Relaxed surfaces of NiZn2Mg6O9 (P-3m1)

Miller indices refer to the conventional cell with roughly a = 3.0 Å, c = 21.9 Å. A slab's termination, or an adsorbate's site, needn't be the most stable one. Unless it was free, the lattice is the bulk crystal's, which may come from another functional.

A (10-16) slab (48 Mg, 8 Ni, 72 O and 16 Zn atoms), relaxed in r2SCAN:
144
Lattice="2.9818 0 0 0 26.818 0 0 0 29.1268" pbc="T T F"
O 0 20.853 7.124
Zn 1.491 1.506 7.2
O 0 2.998 7.17
Mg 1.491 4.486 7.214
O 0 5.963 7.178
Mg 1.491 7.454 7.225
O 0 8.937 7.184
Mg 1.491 10.425 7.226
O 0 11.911 7.182
Mg 1.491 13.398 7.221
O 0 14.888 7.174
Mg 1.491 16.375 7.21
O 0 17.871 7.158
Mg 1.491 19.357 7.191
Zn 1.491 22.351 7.19
O 0 23.848 7.182
Ni 1.491 25.323 7.221
O 0 26.811 7.171
Zn 0 0.012 9.269
O 1.491 1.535 9.325
Mg 0 2.988 9.293
O 1.491 4.475 9.299
Mg 0 5.962 9.301
O 1.491 7.447 9.308
Mg 0 8.936 9.303
O 1.491 10.422 9.309
Mg 0 11.911 9.3
O 1.491 13.398 9.304
Mg 0 14.887 9.293
O 1.491 16.376 9.293
Mg 0 17.866 9.281
O 1.491 19.333 9.262
Zn 0 20.86 9.272
O 1.491 22.361 9.315
Ni 0 23.83 9.273
O 1.491 25.304 9.264
O 0 0.026 11.414
Mg 1.491 1.497 11.404
O 0 2.987 11.408
Mg 1.491 4.469 11.408
O 0 5.957 11.406
Mg 1.491 7.445 11.409
O 0 8.932 11.408
Mg 1.491 10.421 11.409
O 0 11.907 11.405
Mg 1.491 13.396 11.404
O 0 14.884 11.398
Mg 1.491 16.373 11.396
O 0 17.84 11.374
Zn 1.491 19.367 11.397
O 0 20.868 11.408
Ni 1.491 22.343 11.399
O 0 23.821 11.382
Zn 1.491 25.325 11.395
Mg 0 0.003 13.511
O 1.491 1.491 13.511
Mg 0 2.978 13.511
O 1.491 4.467 13.512
Mg 0 5.953 13.512
O 1.491 7.441 13.511
Mg 0 8.929 13.512
O 1.491 10.416 13.511
Mg 0 11.905 13.51
O 1.491 13.391 13.507
Mg 0 14.88 13.505
O 1.491 16.345 13.486
Zn 0 17.87 13.509
O 1.491 19.378 13.524
Ni 0 20.851 13.508
O 1.491 22.326 13.495
Zn 0 23.833 13.505
O 1.491 25.357 13.53
O 0 0 15.62
Mg 1.491 1.486 15.617
O 0 2.974 15.616
Mg 1.491 4.462 15.615
O 0 5.95 15.616
Mg 1.491 7.438 15.615
O 0 8.924 15.614
Mg 1.491 10.412 15.616
O 0 11.899 15.616
Mg 1.491 13.388 15.616
O 0 14.851 15.597
Zn 1.491 16.376 15.621
O 0 17.883 15.631
Ni 1.491 19.358 15.619
O 0 20.831 15.603
Zn 1.491 22.338 15.617
O 0 23.863 15.64
Mg 1.491 25.329 15.621
O 1.491 1.483 17.721
Mg 0 2.97 17.718
O 1.491 4.459 17.719
Mg 0 5.946 17.717
O 1.491 7.434 17.721
Mg 0 8.922 17.719
O 1.491 10.404 17.719
Mg 0 11.894 17.723
O 1.491 13.364 17.713
Zn 0 14.883 17.732
O 1.491 16.387 17.745
Ni 0 17.865 17.728
O 1.491 19.34 17.719
Zn 0 20.842 17.729
Mg 0 23.835 17.73
O 1.491 25.325 17.729
Mg 0 26.812 17.723
O 1.491 22.368 17.752
Mg 1.491 1.48 19.826
O 0 2.968 19.817
Mg 1.491 4.454 19.823
O 0 5.943 19.819
Mg 1.491 7.429 19.826
O 0 8.915 19.828
Mg 1.491 10.402 19.834
O 0 11.856 19.802
O 0 17.847 19.812
Mg 1.491 22.342 19.846
O 0 23.833 19.834
Mg 1.491 25.322 19.834
O 0 26.81 19.823
Zn 1.491 13.378 19.858
O 0 14.905 19.863
Ni 1.491 16.378 19.854
Zn 1.491 19.348 19.855
O 0 20.876 19.865
O 1.491 1.48 21.945
Mg 0 2.966 21.901
O 1.491 4.454 21.943
Mg 0 5.936 21.901
O 1.491 7.428 21.949
Mg 0 8.904 21.913
Zn 0 11.885 21.927
Ni 0 14.885 21.906
O 1.491 16.361 21.944
Zn 0 17.857 21.937
Mg 0 20.851 21.935
Mg 0 23.834 21.917
Mg 0 26.81 21.906
O 1.491 10.392 21.957
O 1.491 13.398 21.956
O 1.491 19.356 22.003
O 1.491 22.337 21.969
O 1.491 25.321 21.953
